Relaxed structures from a DFT study of the reaction Si-O + HF → Si-F + H-O of one molecule with one Si-O bond in amorphous Zn2SiO4

They can include metastable forms, forms that only their symmetry keeps from distorting, and reference structures, such as a clean host or a free molecule. Many lattices were held, and may come from another functional. Learned potentials proposed many of the starting structures, and made any amorphous part.

A cell of the film with the gas or its products, at a minimum along the reaction's path (1 F, 1 H, 64 O, 16 Si and 32 Zn atoms), relaxed in r2SCAN+rVV10:
114
Lattice="10.739 0.0169 0.0039 0.0152 11.0686 -0.0798 0.0043 -0.0804 10.8331" pbc="T T T"
Si 3.406 3.83 0.127
Zn 6.068 8.259 0.19
O 10.209 8.937 0.205
Si 2.949 6.892 0.256
O 3.4 0.236 0.379
O 8.235 7.085 0.436
O 3.628 5.424 0.459
O 6.482 1.443 0.634
O 9.577 2.919 0.588
Si 7.405 0.108 0.698
Zn 0.816 2.579 0.915
Zn 10.437 10.702 0.974
O 10.604 6.454 1.111
Si 9.59 7.74 1.107
Zn 3.172 9.41 1.085
O 6.473 9.936 1.119
Zn 4.589 1.277 1.439
O 6.632 4.21 1.541
O 3.76 3.096 1.554
O 8.682 0.222 1.73
O 5.811 7.142 1.725
O 2.44 7.548 1.661
Zn 7.444 5.93 1.856
Zn 8.294 3.21 2.013
O 0.947 4.227 2.126
Si 10.683 5.476 2.398
Zn 4.929 4.379 2.508
O 9.328 8.2 2.643
O 1.399 1.607 2.711
O 2.907 10.366 2.699
O 9.15 4.972 2.806
Zn 6.112 9.994 3.018
O 0.277 10.373 2.985
O 5.452 0.788 3.162
Si 5.354 7.113 3.273
Si 1.643 0.16 3.399
Zn 2.415 6.645 3.449
O 7.837 2.152 3.55
O 4.207 5.962 3.481
Zn 8.972 10.976 3.546
Zn 1.486 3.218 3.683
O 0.517 6.306 3.678
O 4.924 8.604 3.784
Zn 0.202 8.489 3.864
Si 6.273 1.93 3.983
O 6.743 6.56 3.95
O 5.372 3.267 4.058
Zn 8.252 7.959 4.304
O 7.537 9.783 4.294
Zn 3.477 9.675 4.478
O 2.031 8.255 4.701
Zn 9.433 4.988 4.872
O 2.155 0.19 4.961
O 10.638 3.448 5.093
O 2.342 4.051 5.187
O 9.531 0.657 5.355
Zn 8.812 2.411 5.414
O 6.511 1.387 5.503
Zn 4.187 3.637 5.515
O 10.026 9.123 5.513
O 8.865 6.641 5.551
Zn 6.98 5.826 5.776
O 7.976 4.007 6.018
Zn 6.948 9.689 6.144
Si 1.033 3.922 6.227
O 3.276 6.671 6.235
Si 2.353 8.002 6.3
Si 9.846 10.501 6.331
O 5.254 4.958 6.577
O 6.517 7.864 6.586
O 4.23 2.066 6.746
Zn 10.194 7.108 6.823
O 3.27 9.292 6.781
Zn 2.225 -0.026 6.897
Si 5.665 1.356 6.886
O 0.493 5.249 6.957
O 5.595 10.81 7.028
O 1.391 2.767 7.296
Si 4.058 5.776 7.336
O 1.153 7.906 7.325
O 8.494 10.377 7.309
O 0.326 10.871 7.322
Zn 7.17 3.966 7.783
O 6.59 2.04 8.025
H 5.267 10.494 8.008
O 3.086 4.776 8.105
Si 6.373 7.29 8.081
O 7.248 5.932 8.213
Zn 3.23 2.763 8.348
O 4.758 6.92 8.317
Zn 0.483 1.484 8.408
Zn 8.049 0.907 8.576
O 9.64 7.662 8.646
O 2.484 0.867 8.709
O 9.514 2.174 8.825
Zn 3.658 8.732 8.806
Zn 1.234 5.085 8.918
Zn 8.567 9.163 9.08
F 4.86 10.205 9.147
O 6.768 8.327 9.238
Zn 0.66 8.203 9.342
O 10.145 4.716 9.544
Zn 8.761 6.128 9.499
O 7.754 3.847 9.722
O 2.038 9.564 9.72
O 4.511 3.206 9.886
Si 9.302 3.384 9.909
O 1.862 6.71 9.894
O 8.1 10.794 10.001
Si 2.225 0.081 10.124
O 1.948 3.407 10.343
O 0.803 0.67 10.741
Zn 6.258 3.143 10.676
O 4.053 8.003 10.662

A cell of the film after the reaction (1 F, 1 H, 64 O, 16 Si and 32 Zn atoms), relaxed in r2SCAN+rVV10:
114
Lattice="10.739 0.0169 0.0039 0.0152 11.0686 -0.0798 0.0043 -0.0804 10.8331" pbc="T T T"
O 0.951 0.747 0.111
Si 3.422 3.842 0.187
O 10.253 8.955 0.228
O 3.631 0.072 0.283
Si 2.936 6.923 0.304
Zn 6.204 8.156 0.253
O 8.289 7.106 0.431
O 3.56 5.437 0.503
O 6.492 1.381 0.61
Si 7.481 0.095 0.689
O 9.629 2.958 0.682
Zn 0.855 2.612 1.011
Zn 10.496 10.688 1.045
O 10.638 6.463 1.138
Si 9.64 7.76 1.123
O 6.635 9.866 1.103
Zn 3.385 9.361 1.348
Zn 4.611 1.245 1.465
O 5.906 6.773 1.537
O 3.776 3.063 1.598
O 6.694 4.034 1.648
O 8.737 0.334 1.731
Zn 7.589 5.742 1.729
O 2.407 7.576 1.698
Zn 8.311 2.994 2.097
O 1.024 4.306 2.202
Si 10.729 5.531 2.46
Zn 4.996 4.254 2.613
O 9.382 8.212 2.651
O 2.854 10.594 2.712
O 1.236 1.683 2.838
O 9.196 4.988 2.842
Si 5.357 7.044 3.034
Zn 6.172 9.967 3.001
O 4.769 8.576 3.053
O 0.251 10.384 3.056
O 5.491 0.746 3.188
O 4.225 5.917 3.413
Si 1.554 0.246 3.517
Zn 2.47 6.692 3.507
Zn 9 11.032 3.573
O 7.815 2.069 3.722
O 0.559 6.4 3.729
Zn 1.471 3.287 3.776
Zn 0.248 8.52 3.929
O 6.658 6.746 3.962
Si 6.245 1.817 4.149
O 5.349 3.163 4.202
Zn 8.273 7.96 4.248
O 7.61 9.792 4.222
Zn 3.616 9.793 4.306
O 2.171 8.39 4.763
Zn 9.359 4.979 4.898
O 2.007 0.263 5.072
O 10.614 3.49 5.167
O 2.328 4.081 5.29
O 9.553 0.687 5.419
Zn 8.824 2.431 5.525
O 8.808 6.649 5.544
Zn 4.155 3.605 5.628
O 10.007 9.13 5.55
O 4.989 10.095 5.55
O 6.431 1.242 5.688
Zn 6.895 5.925 5.751
O 7.939 4.04 6.047
Zn 6.846 9.693 6.02
Si 1.003 3.941 6.313
O 3.289 6.703 6.271
H 4.519 9.726 6.334
Si 2.373 8.04 6.364
Si 9.786 10.501 6.37
O 5.255 4.982 6.612
O 6.509 7.854 6.639
Zn 10.144 7.126 6.804
O 4.218 2.09 6.905
Zn 2.162 10.994 6.878
O 0.452 5.262 7.042
Si 5.647 1.413 7.106
O 3.209 9.25 7.143
O 1.097 7.889 7.286
O 8.354 10.407 7.256
O 1.353 2.77 7.366
Si 4.049 5.78 7.37
O 0.222 10.824 7.442
Zn 7.199 4.09 7.842
F 5.524 0.003 7.896
O 6.674 2.184 8.088
O 3.068 4.78 8.126
Si 6.329 7.33 8.141
O 7.226 6.001 8.367
O 4.734 6.898 8.383
Zn 0.491 1.455 8.474
Zn 3.151 2.769 8.46
Zn 8.091 0.962 8.593
O 9.592 7.726 8.63
O 2.459 0.843 8.783
O 9.556 2.202 8.93
Zn 1.251 5.145 8.962
Zn 3.55 8.593 8.972
Zn 8.46 9.195 8.995
O 6.615 8.473 9.239
Zn 0.606 8.273 9.32
Zn 8.828 6.157 9.514
O 10.192 4.749 9.628
O 7.803 3.906 9.824
O 2.005 9.557 9.766
O 4.536 3.246 9.942
O 1.916 6.806 9.869
Si 9.344 3.421 10.003
O 8.192 10.817 9.991
Si 2.289 0.035 10.212
O 1.974 3.39 10.389
Zn 6.295 3.106 10.693
O 4.106 8.01 10.757

A cell of the film with the gas or its products, at a minimum along the reaction's path (1 F, 1 H, 64 O, 16 Si and 32 Zn atoms), relaxed in r2SCAN+rVV10:
114
Lattice="10.739 0.0169 0.0039 0.0152 11.0686 -0.0798 0.0043 -0.0804 10.8331" pbc="T T T"
Si 3.396 3.868 0.098
Si 2.974 6.942 0.224
Zn 6.094 8.314 0.21
O 10.296 8.965 0.207
O 3.651 5.463 0.421
O 3.407 0.236 0.451
O 9.479 2.872 0.452
O 8.305 7.159 0.471
Si 7.457 0.131 0.729
O 6.491 1.438 0.676
Zn 0.759 2.616 0.882
Zn 10.494 10.718 1
O 10.662 6.451 1.088
Si 9.69 7.777 1.118
Zn 3.236 9.434 1.236
O 6.537 9.955 1.165
Zn 4.595 1.294 1.531
O 3.792 3.141 1.527
O 6.696 4.243 1.455
O 5.821 7.091 1.645
O 2.483 7.587 1.651
O 8.74 0.262 1.761
Zn 7.507 5.963 1.846
Zn 8.336 3.226 1.972
O 0.918 4.186 2.122
Zn 4.984 4.428 2.446
Si 10.734 5.496 2.396
O 1.47 1.612 2.744
O 9.475 8.222 2.658
O 9.19 5.011 2.792
O 3.074 10.452 2.848
O 0.395 10.372 2.976
Zn 6.15 10.078 3.068
O 5.561 0.899 3.242
Si 5.408 7.143 3.206
Si 1.729 0.183 3.475
O 4.276 5.984 3.472
Zn 2.508 6.723 3.466
O 7.941 2.257 3.578
Zn 9.065 10.962 3.562
Zn 1.529 3.226 3.692
O 0.612 6.313 3.663
O 4.971 8.62 3.693
O 6.818 6.61 3.87
Zn 0.358 8.53 3.882
Si 6.387 2.061 4.032
O 5.47 3.394 4.044
Zn 8.383 7.993 4.282
O 7.617 9.782 4.267
O 2.184 8.315 4.734
Zn 3.746 9.871 4.685
Zn 9.457 4.993 4.846
O 2.099 0.227 5.062
O 10.667 3.471 5.109
O 2.371 4.073 5.2
O 9.564 0.651 5.389
Zn 8.887 2.427 5.462
Zn 4.233 3.675 5.487
O 8.887 6.638 5.543
O 10.059 9.113 5.47
O 6.629 1.637 5.614
Zn 6.974 5.895 5.682
O 5.179 10.624 5.904
O 7.999 4.058 6.002
Zn 6.859 9.584 6.072
Si 1.07 3.919 6.248
O 3.36 6.659 6.268
Si 2.41 7.977 6.331
Si 9.819 10.453 6.332
Si 5.451 1.031 6.571
O 4.204 2.044 6.632
O 5.332 4.939 6.649
O 6.543 7.759 6.629
Zn 10.204 7.06 6.832
Zn 2.174 10.939 6.876
O 0.514 5.215 7.021
O 3.242 9.242 6.969
O 8.417 10.291 7.239
O 1.417 2.74 7.292
O 1.146 7.844 7.273
Si 4.103 5.762 7.394
O 0.261 10.775 7.395
Zn 7.151 4.166 7.685
O 6.143 0.956 8.066
O 3.11 4.742 8.1
Si 6.391 7.279 8.164
Zn 3.279 2.723 8.277
Zn 0.524 1.439 8.384
O 7.284 5.96 8.447
O 4.794 6.879 8.396
Zn 8.03 0.845 8.51
O 9.675 7.71 8.645
H 5.599 0.226 8.679
O 2.502 0.87 8.739
O 9.514 2.075 8.668
Zn 3.77 8.887 8.856
Zn 1.221 5.047 8.969
Zn 8.577 9.186 9.093
O 6.75 8.41 9.243
F 4.954 10.391 9.154
Zn 0.722 8.252 9.279
O 7.586 3.424 9.412
O 9.985 4.642 9.457
Zn 8.867 6.213 9.575
O 2.052 9.605 9.736
Si 9.187 3.266 9.75
O 4.478 3.187 9.858
O 1.865 6.718 9.883
O 8.156 10.821 10.03
Si 2.245 0.103 10.173
O 1.91 3.495 10.35
Zn 6.202 3.115 10.694
O 4.068 8.077 10.657
O 0.825 0.725 10.767

A cell of the film after the reaction (1 F, 1 H, 64 O, 16 Si and 32 Zn atoms), relaxed in r2SCAN+rVV10:
114
Lattice="10.739 0.0169 0.0039 0.0152 11.0686 -0.0798 0.0043 -0.0804 10.8331" pbc="T T T"
O 0.898 0.747 0.027
Zn 6.361 3.291 -0.015
Si 3.509 3.814 0.108
Si 3.017 6.896 0.242
Zn 6.206 8.188 0.208
O 10.278 8.926 0.214
O 3.578 0.125 0.286
O 3.679 5.417 0.398
O 8.29 7.088 0.448
O 6.512 1.407 0.536
O 9.668 2.928 0.637
Si 7.464 0.094 0.653
Zn 0.902 2.604 0.967
Zn 10.475 10.681 0.995
O 10.669 6.44 1.114
Si 9.661 7.733 1.109
O 6.551 9.907 1.077
Zn 3.276 9.384 1.232
Zn 4.659 1.246 1.43
O 3.867 3.079 1.538
O 5.857 6.914 1.578
O 8.718 0.267 1.705
O 6.742 4.119 1.707
O 2.515 7.534 1.657
Zn 7.564 5.861 1.871
Zn 8.437 3.146 2.114
O 1.069 4.275 2.178
Si 0.049 5.496 2.435
Zn 4.993 4.288 2.612
O 9.417 8.183 2.642
O 2.937 10.485 2.747
O 1.376 1.638 2.766
O 9.263 4.973 2.848
Zn 6.152 10.002 2.991
O 0.29 10.372 2.998
O 5.588 0.818 3.139
Si 5.397 7.056 3.12
O 4.885 8.562 3.426
Si 1.621 0.193 3.467
O 4.261 5.921 3.457
Zn 2.518 6.713 3.502
Zn 9.001 11.02 3.544
O 7.923 2.124 3.669
Zn 1.521 3.236 3.745
O 0.616 6.385 3.7
O 6.778 6.593 3.882
Zn 0.282 8.522 3.915
Si 6.356 1.892 4.089
O 5.426 3.214 4.172
O 7.603 9.755 4.209
Zn 8.329 7.947 4.256
Zn 3.637 9.782 4.478
O 2.175 8.358 4.772
Zn 9.445 4.968 4.913
O 2.014 0.217 5.04
O 10.658 3.441 5.124
O 2.38 3.973 5.29
O 9.55 0.653 5.391
Zn 8.853 2.408 5.533
O 8.839 6.628 5.547
O 10.004 9.105 5.516
Zn 4.218 3.482 5.633
O 5.026 10.495 5.582
O 6.54 1.374 5.655
Zn 6.943 5.824 5.713
Zn 6.794 9.564 5.975
O 8.01 4.03 6.057
Si 1.037 3.877 6.286
O 3.259 6.637 6.278
Si 9.754 10.466 6.345
Si 2.374 7.996 6.373
Si 5.287 0.765 6.538
O 5.261 4.912 6.578
O 6.422 7.78 6.56
O 4.105 1.83 6.743
Zn 10.157 7.067 6.83
Zn 2.12 10.936 6.851
O 0.502 5.221 6.987
O 3.216 9.22 7.093
O 8.316 10.357 7.213
Si 4.054 5.706 7.341
O 1.091 7.863 7.295
O 1.314 2.712 7.369
O 0.189 10.779 7.425
Zn 7.16 4.053 7.807
F 5.636 -0.008 7.94
O 6.543 2.236 8.118
O 3.097 4.67 8.092
Si 6.314 7.274 8.085
O 7.252 5.973 8.275
Zn 3.153 2.664 8.367
O 4.737 6.813 8.366
Zn 7.901 0.919 8.543
Zn 0.403 1.409 8.46
O 2.445 0.794 8.738
O 9.595 7.664 8.652
H 5.811 2.248 8.764
O 9.445 2.155 8.882
Zn 1.28 5.093 8.927
Zn 3.586 8.62 8.897
Zn 8.475 9.161 8.955
O 6.622 8.422 9.174
Zn 0.625 8.216 9.325
Zn 8.796 6.087 9.527
O 10.226 4.69 9.567
O 7.83 3.975 9.849
O 1.951 6.751 9.846
O 2.02 9.53 9.795
O 4.634 3.181 9.878
Si 9.344 3.388 9.96
O 8.158 10.778 9.953
Si 2.261 0.033 10.178
O 2.052 3.347 10.35
O 4.126 8.037 10.677

A cell of the film after the gas was taken out (64 O, 16 Si and 32 Zn atoms), relaxed in r2SCAN+rVV10:
112
Lattice="10.739 0.0169 0.0039 0.0152 11.0686 -0.0798 0.0043 -0.0804 10.8331" pbc="T T T"
O 0.932 0.782 0.018
Si 3.399 3.86 0.096
Si 2.986 6.937 0.248
Zn 6.187 8.272 0.209
O 10.32 8.952 0.207
O 3.59 0.135 0.294
O 8.28 7.175 0.437
O 9.518 2.89 0.48
O 3.642 5.454 0.45
Si 7.507 0.122 0.72
O 6.548 1.434 0.686
Zn 0.779 2.624 0.912
Zn 10.537 10.698 1.01
O 10.637 6.449 1.08
Si 9.67 7.779 1.105
O 6.578 9.943 1.137
Zn 3.297 9.422 1.257
O 6.687 4.236 1.446
Zn 4.608 1.263 1.502
O 3.799 3.104 1.507
O 5.834 7.082 1.647
O 2.494 7.6 1.659
O 8.781 0.252 1.762
Zn 7.513 5.946 1.848
Zn 8.317 3.21 1.959
O 0.928 4.215 2.147
Zn 4.979 4.417 2.438
Si 10.729 5.516 2.406
O 9.443 8.226 2.64
O 1.442 1.624 2.773
O 9.186 5.026 2.805
O 3.106 10.523 2.792
Zn 6.187 10.062 3.036
O 0.427 10.354 2.983
O 5.556 0.866 3.213
Si 5.411 7.144 3.206
Si 1.745 0.188 3.471
O 4.276 5.987 3.463
Zn 2.517 6.736 3.488
O 7.919 2.256 3.565
Zn 9.065 10.979 3.566
Zn 1.478 3.234 3.723
O 0.613 6.365 3.652
O 4.961 8.635 3.657
O 6.812 6.617 3.884
Zn 0.355 8.523 3.876
Si 6.361 2.035 4.013
O 5.434 3.364 4.021
Zn 8.384 8 4.292
O 7.62 9.788 4.269
O 2.212 8.361 4.736
Zn 3.81 9.94 4.674
Zn 9.414 4.971 4.858
O 2.153 0.207 5.052
O 10.637 3.473 5.135
O 2.349 4.082 5.213
O 9.568 0.664 5.387
Zn 8.801 2.414 5.487
Zn 4.209 3.629 5.473
O 8.886 6.636 5.544
O 10.06 9.118 5.458
O 6.615 1.619 5.579
Zn 6.969 5.897 5.7
O 7.969 4.067 6.044
O 5.184 10.649 5.991
Zn 6.855 9.625 6.077
O 3.33 6.646 6.241
Si 1.05 3.928 6.262
Si 2.415 7.99 6.322
Si 9.826 10.461 6.323
O 4.179 2.029 6.613
O 5.311 4.924 6.64
O 6.512 7.774 6.599
Si 5.491 1.071 6.665
Zn 10.212 7.062 6.821
Zn 2.223 10.941 6.871
O 0.505 5.232 7.029
O 3.272 9.213 7.029
O 8.428 10.297 7.231
O 1.408 2.755 7.308
O 1.15 7.86 7.271
Si 4.073 5.74 7.36
O 0.289 10.775 7.366
Zn 7.088 4.149 7.726
O 6.175 1.172 8.102
O 3.088 4.736 8.094
Si 6.336 7.318 8.135
Zn 0.509 1.434 8.348
Zn 3.308 2.712 8.261
O 4.745 6.873 8.366
Zn 7.954 0.869 8.536
O 7.228 6.008 8.454
O 9.637 7.715 8.629
O 2.513 0.856 8.725
O 9.511 2.059 8.725
Zn 3.6 8.639 8.868
Zn 1.23 5.041 8.975
Zn 8.52 9.197 9.014
O 6.613 8.52 9.177
Zn 0.667 8.252 9.294
O 7.626 3.527 9.473
O 10.02 4.656 9.471
Zn 8.847 6.19 9.537
O 2.043 9.585 9.715
O 4.483 3.218 9.842
Si 9.217 3.282 9.776
O 1.911 6.752 9.865
O 8.214 10.803 10.03
Si 2.296 0.077 10.155
O 1.909 3.498 10.361
Zn 6.207 3.073 10.668
O 4.102 8.064 10.668

A cell of the film after the reaction (1 F, 1 H, 64 O, 16 Si and 32 Zn atoms), relaxed in r2SCAN+rVV10:
114
Lattice="11.0656 0.1353 -0.1049 0.1391 10.9908 -0.0523 -0.1065 -0.0518 11.2857" pbc="T T T"
O 0.853 1.867 0.09
Si 0.836 6.032 0.128
O 7.17 10.179 0.149
O 2.422 6.333 0.381
O 4.388 8.047 0.382
O 7.644 7.019 0.516
O 11.006 7.451 0.531
O 9.799 9.842 0.451
O 6.311 2.47 0.614
O 8.671 3.647 0.625
Zn 0.657 9.463 0.613
O 0.358 4.626 0.763
Zn 6.274 8.477 0.985
Si 8.457 10.409 1.143
O 3.511 1.372 1.344
Zn 2.01 2.64 1.496
Zn 7.914 5.341 1.607
O 8.469 0.821 1.943
Zn 3.366 8.118 2.155
O 1.694 9.077 2.153
F 8.052 9.359 2.323
Zn 7.084 2.229 2.366
O 3.054 4.142 2.357
Zn 10.836 4.616 2.57
O 6.393 4.954 2.686
O 5.081 10.57 2.654
Si 4.019 0.919 2.826
Zn 0.278 7.726 2.768
O 5.68 8.188 2.844
O 1.052 6.007 2.886
O 0.824 2.911 2.982
Zn 4.854 3.958 2.984
O 9.279 5.587 2.994
O 3.635 6.498 3.247
O 5.139 2.022 3.308
Si 2.486 5.36 3.28
O 10.527 9.361 3.472
Zn 1.288 10.298 3.708
O 2.8 0.668 3.839
Zn 9.119 0.735 3.8
Zn 6.114 6.513 3.774
Si 5.087 9.382 3.784
O 7.77 2.303 4.133
O 10.954 1.046 4.174
O 7.883 7.438 4.154
O 3.584 8.976 4.184
Si 8.93 6.262 4.449
H 10.307 9.22 4.405
Si 0.531 2.368 4.498
O 10.636 3.741 4.904
O 2.278 4.996 4.863
Zn 6.021 2.197 5.127
O 10.33 6.817 5.125
Zn 3.517 7.283 5.138
Zn 7.75 9.046 5.147
O 4.82 3.767 5.234
O 5.896 9.688 5.152
Zn 8.773 3.413 5.34
O 8.713 10.718 5.324
O 8.21 5.232 5.488
O 5.238 6.396 5.601
O 1.679 2.253 5.667
Zn 0.514 5.251 5.65
O 1.429 10.003 5.663
Zn 2.521 0.5 5.899
Zn 2.863 3.607 6.133
Si 5.121 4.956 6.335
O 2.089 7.444 6.417
O 6.528 1.034 6.545
Si 8.12 0.692 6.616
O 8.965 2.087 6.743
Zn 10.074 7.563 6.944
O 8.216 8.197 6.862
Si 1.683 8.983 6.89
Zn 5.436 10.499 6.938
O 3.922 1.007 7.185
O 6.284 4.446 7.331
O 3.791 4.885 7.353
Zn 7.808 5.586 7.442
O 1.01 4.897 7.527
O 0.265 8.72 7.72
O 2.895 9.637 7.716
O 9.648 5.901 7.932
Zn 2.47 6.26 7.961
O 8.542 10.944 7.977
Si 7.502 8.349 8.319
O 6.347 9.51 8.388
Si 10.886 5.059 8.549
Zn 9.384 2.033 8.643
Zn 10.115 9.971 8.626
O 6.884 6.892 8.666
Si 3.636 1.224 8.78
O 2.035 1.342 9.049
Zn 5.133 4.188 9.019
O 10.359 3.663 9.172
O 10.629 0.667 9.317
O 3.034 7.433 9.409
O 8.754 8.661 9.365
O 4.341 2.526 9.454
Zn 3.22 9.427 9.595
Zn 7.26 10.886 9.584
O 4.277 0.058 9.773
O 0.518 5.854 9.807
O 7.907 1.734 9.998
O 6.92 4.209 9.978
Si 0.987 0.754 10.149
O 4.656 5.599 10.432
Zn 6.574 6.087 10.385
O 1.649 10.265 10.584
Si 3.616 6.777 10.778
Si 7.393 2.983 10.907
Zn 10.353 3.255 11.111
Zn 9.117 7.902 11.111
Zn 4.682 1.462 11.19

A cell of the film after the gas was taken out (64 O, 16 Si and 32 Zn atoms), relaxed in r2SCAN+rVV10:
112
Lattice="11.0656 0.1353 -0.1049 0.1391 10.9908 -0.0523 -0.1065 -0.0518 11.2857" pbc="T T T"
Zn 9.121 7.833 -0.094
O 0.892 1.932 0.03
O 11.074 7.6 0.124
O 9.925 10.54 0.28
O 2.431 6.383 0.35
O 7.482 9.794 0.443
O 4.385 8.042 0.49
Zn 0.603 9.569 0.501
O 0.229 4.812 0.612
O 7.609 6.849 0.582
O 6.486 2.19 0.672
O 8.736 3.635 0.776
Zn 6.299 8.341 1.044
O 3.582 1.419 1.316
Zn 2.072 2.66 1.436
Si 8.821 10.069 1.397
Zn 7.871 5.227 1.711
O 9.376 8.68 2.029
Zn 3.183 8.172 2.129
O 1.39 9.055 2.222
O 3.056 4.187 2.308
Zn 10.816 4.642 2.442
Zn 11.026 7.793 2.407
O 8.245 0.205 2.508
Zn 7.032 1.768 2.476
O 5.119 10.606 2.613
Si 4.053 0.949 2.801
O 6.336 4.999 2.776
O 0.999 6.064 2.815
O 0.805 2.928 2.869
O 5.829 8.242 2.913
O 9.295 5.64 3
Zn 4.829 3.966 3.086
Si 2.446 5.412 3.202
O 3.58 6.564 3.19
O 5.158 2.029 3.35
Zn 1.493 10.341 3.666
O 2.827 0.699 3.799
Zn 6.137 6.554 3.834
Si 5.122 9.426 3.753
O 11.019 0.994 4.041
O 3.579 9.013 4.034
Zn 9.144 0.772 4.1
O 7.758 2.273 4.193
O 7.886 7.486 4.263
Si 0.553 2.351 4.385
Si 8.952 6.315 4.451
O 10.617 3.68 4.813
O 2.253 5.01 4.779
O 10.379 6.895 5.051
Zn 3.506 7.315 5.062
Zn 6.012 2.22 5.221
O 5.845 9.75 5.166
O 4.823 3.784 5.271
Zn 7.693 9.068 5.297
Zn 8.771 3.416 5.351
Zn 0.463 5.245 5.493
O 8.306 5.258 5.517
O 8.749 10.678 5.547
O 1.692 2.256 5.568
O 5.194 6.423 5.611
O 1.431 9.989 5.583
Zn 2.506 0.524 5.969
Zn 2.682 3.712 6.231
Si 5.094 4.983 6.357
O 2.155 7.464 6.418
O 6.526 1.05 6.636
Si 8.099 0.699 6.777
O 8.957 2.098 6.792
Si 1.698 8.996 6.835
Zn 10.11 7.566 6.884
O 8.272 8.188 6.968
Zn 5.464 10.503 7.053
O 3.949 1.059 7.173
O 1.044 4.782 7.325
O 6.286 4.548 7.365
O 3.771 4.909 7.38
Zn 7.871 5.655 7.435
O 0.303 8.701 7.679
O 2.853 9.736 7.662
O 9.765 5.915 7.912
Zn 2.495 6.309 7.994
O 8.54 10.971 8.141
O 6.257 9.355 8.349
Si 11.007 5.016 8.422
Si 7.508 8.364 8.411
Zn 10.192 9.973 8.522
Zn 9.529 2.068 8.631
Si 3.692 1.274 8.77
O 7.083 6.843 8.806
O 2.099 1.455 9.027
Zn 5.191 4.189 9.034
O 10.467 3.684 9.14
O 10.778 0.661 9.164
O 3.131 7.516 9.42
O 4.433 2.532 9.478
O 8.743 8.782 9.493
Zn 3.271 9.473 9.532
O 0.838 5.779 9.59
O 4.272 0.074 9.745
Si 1.064 0.805 10.105
O 6.915 4.063 10.108
Zn 8.143 10.787 10.136
O 8.279 1.768 10.171
O 4.665 5.617 10.428
Zn 6.601 5.96 10.427
O 1.751 10.344 10.595
Si 3.661 6.822 10.795
Si 7.517 2.901 11.043
Zn 10.366 3.28 11.088
Zn 4.778 1.406 11.154
Si 0.775 6.062 11.205

A cell of the film with the gas or its products, at a minimum along the reaction's path (1 F, 1 H, 64 O, 16 Si and 32 Zn atoms), relaxed in r2SCAN+rVV10:
114
Lattice="10.7586 0.0829 0.1027 0.0851 10.853 0.1202 0.1073 0.1251 11.2043" pbc="T T T"
O 0.305 7.693 0.208
O 8.783 3.187 0.253
Zn 0.947 4.353 0.389
O 5.311 7.77 0.547
Zn 3.419 7.198 0.611
Zn 2.412 1.879 0.896
Zn 5.344 1.151 0.964
Zn 7.047 6.995 1.011
O 4.439 4.875 1.242
O 7.346 0.625 1.266
O 2.077 5.887 1.331
Si 8.333 10.102 1.291
O 1.83 0.128 1.51
Si 3.024 9.819 1.512
Si 9.239 3.316 1.766
O 7.497 8.852 1.947
O 4.512 10.382 1.869
O 10.399 4.429 1.962
O 2.272 3.396 2.115
Zn 0.858 7.424 2.091
Zn 6.076 4.209 2.218
Si 3.099 4.838 2.174
Zn 5.562 8.851 2.251
O 9.575 10.168 2.325
O 2.591 8.494 2.411
O 5.263 2.441 2.491
Zn 0.267 0.244 2.564
O 9.92 2.013 2.621
O 6.647 6.025 2.632
O 7.896 3.465 2.729
Zn 7.995 1.359 3.046
Zn 0.62 3.3 3.255
H 8.509 4.73 3.514
O 3.296 5.313 3.675
O 10.605 8.011 3.75
Zn 8.779 8.825 3.743
F 9.018 5.512 3.805
O 5.138 7.823 3.835
Si 5.044 1.787 3.944
O 3.626 1.041 3.97
O 6.364 0.749 4.114
Si 6.358 6.759 4.076
Zn 3.247 7.856 4.21
O 1.152 0.382 4.319
O 7.639 7.595 4.65
O 8.607 10.589 4.925
Si 2.645 0.2 4.983
O 0.561 3.811 5.048
O 5.196 2.78 5.194
Zn 2.098 5.068 5.216
O 6.111 5.626 5.203
O 1.8 7.015 5.157
Si 0.328 7.698 5.202
O 3.273 9.537 5.253
Si 7.103 0.155 5.518
Zn 10.349 0.169 5.578
Zn 8.322 6.058 5.832
O 8.674 3.997 5.853
Zn 6.861 3.363 6.04
O 0.242 9.117 6.023
O 10.14 6.755 6.115
Si 10.174 3.487 6.273
O 2.825 0.88 6.444
O 10.121 1.863 6.434
O 6.234 9.989 6.414
Zn 4.71 5.545 6.547
O 7.286 1.393 6.581
O 3.183 4.319 6.595
Zn 3.851 2.543 6.656
Zn 4.497 9.121 6.736
O 3.975 7.274 7.207
O 5.894 4.296 7.523
O 10.626 4.194 7.688
O 7.995 5.97 7.809
Zn 8.843 1.456 7.886
Zn 10.664 6.129 7.854
Zn 5.843 0.383 8.014
Zn 10.822 9.086 8.054
Zn 2.189 4.108 8.306
O 1.807 6 8.254
O 9.259 10.212 8.318
Zn 2.845 0.359 8.411
O 4.647 1.906 8.388
Si 2.848 7.22 8.417
Si 7.06 4.801 8.508
O 1.929 8.578 8.537
O 1.822 2.247 8.55
O 4.458 9.969 8.564
O 7.973 3.504 8.843
O 10.016 7.574 9.099
Zn 7.777 7.211 9.279
O 7.279 0.656 9.363
O 9.966 1.929 9.408
O 7.047 8.938 9.417
Si 8.187 10.094 9.531
Si 0.774 1.675 9.645
Zn 9.733 3.915 9.605
O 1.283 10.952 9.737
O 3.609 3.925 9.819
O 6.502 5.622 9.81
O 3.743 7.014 9.796
Si 4.473 2.54 9.889
Zn 4.992 8.824 10.032
O 10.733 5.439 10.37
Zn 1.401 9.184 10.389
Zn 7.652 2.265 10.456
Zn 4.747 5.34 10.454
Si 10.17 6.959 10.622
O 3.811 1.38 10.848
O 5.834 2.803 10.769
O 0.99 2.553 11.03
O 8.942 9.972 10.977
O 8.654 6.879 11.141
O 3.147 9.272 11.227
